Relaxed structures from a DFT study of gaseous Ru(dmae)2; name: bis(2-dimethylaminoethoxo)ruthenium

They can include metastable forms and fragments. An ion may have rearranged or come apart. Learned potentials proposed many of the starting structures.

The neutral form of Ru(dmae)2 (8 C, 20 H, 2 N, 2 O and 1 Ru atoms, triplet), relaxed in ωB97X-D3(BJ):
33
pbc="F F F"
Ru 0.04 0.035 -0.077
O 1.615 0.45 1.037
C 2.471 -0.636 1.228
C 2.446 -1.544 -0.001
N 1.038 -1.817 -0.387
C 0.934 -2.234 -1.793
C 0.427 -2.839 0.476
H 2.189 -1.219 2.131
H 3.516 -0.303 1.392
H 2.905 -1.004 -0.843
H 3.001 -2.49 0.153
H -0.129 -2.338 -2.05
H 1.465 -3.189 -1.967
H 1.37 -1.455 -2.434
H 0.503 -2.53 1.526
H -0.635 -2.933 0.212
H 0.927 -3.818 0.349
O -1.592 -0.428 -1.085
C -2.616 0.512 -0.959
C -2.025 1.91 -0.787
N -0.968 1.877 0.256
C -1.542 1.871 1.61
C -0.039 3.009 0.121
H -3.271 0.519 -1.854
H -3.277 0.276 -0.097
H -1.531 2.198 -1.727
H -2.79 2.674 -0.546
H -2.083 2.813 1.818
H -0.726 1.748 2.336
H -2.236 1.027 1.714
H 0.768 2.89 0.856
H 0.404 2.994 -0.884
H -0.558 3.973 0.277

The cation of Ru(dmae)2 (8 C, 20 H, 2 N, 2 O and 1 Ru atoms, charge +1, doublet), relaxed in ωB97X-D3(BJ):
33
pbc="F F F"
Ru 0.134 0.114 -0.252
O 1.311 0.362 1.133
C 2.065 -0.775 1.554
C 2.38 -1.597 0.318
N 1.124 -1.753 -0.471
C 1.42 -2.055 -1.888
C 0.281 -2.831 0.095
H 1.485 -1.34 2.303
H 2.986 -0.421 2.041
H 3.095 -1.043 -0.308
H 2.817 -2.581 0.558
H 0.474 -2.136 -2.441
H 1.972 -3.005 -1.978
H 2.025 -1.245 -2.319
H 0.05 -2.614 1.146
H -0.66 -2.882 -0.465
H 0.807 -3.798 0.032
O -1.506 -0.529 -0.764
C -2.642 0.281 -0.462
C -2.222 1.732 -0.616
N -0.927 1.921 0.098
C -1.152 2.09 1.553
C -0.198 3.096 -0.425
H -3.451 0.025 -1.164
H -2.995 0.049 0.557
H -2.044 1.941 -1.681
H -2.982 2.44 -0.244
H -1.744 3.001 1.743
H -0.182 2.165 2.06
H -1.689 1.22 1.953
H 0.759 3.187 0.106
H -0.007 2.963 -1.499
H -0.783 4.018 -0.274

The anion of Ru(dmae)2 (8 C, 20 H, 2 N, 2 O and 1 Ru atoms, charge -1, doublet), relaxed in ωB97X-D3(BJ):
33
pbc="F F F"
Ru 0.015 0.021 -0.062
O -1.662 -0.947 -0.753
C -1.405 -2.282 -0.98
C 0.051 -2.511 -1.408
N 0.976 -1.847 -0.469
C 1.121 -2.602 0.776
C 2.295 -1.63 -1.063
H -2.046 -2.705 -1.793
H -1.617 -2.919 -0.083
H 0.294 -3.595 -1.504
H 0.196 -2.029 -2.386
H 0.136 -2.747 1.236
H 1.738 -2.015 1.47
H 1.596 -3.594 0.593
H 2.892 -1.021 -0.369
H 2.176 -1.058 -1.992
H 2.811 -2.594 -1.276
O 1.675 0.965 0.7
C 1.349 2.202 1.212
C 0.179 2.838 0.45
N -0.946 1.889 0.346
C -1.863 2.245 -0.737
C -1.692 1.79 1.602
H 2.201 2.925 1.149
H 1.086 2.16 2.3
H -0.152 3.797 0.914
H 0.514 3.042 -0.578
H -2.6 1.437 -0.847
H -1.296 2.31 -1.675
H -2.375 3.213 -0.537
H -2.45 1.002 1.496
H -2.184 2.758 1.855
H -1.011 1.501 2.412
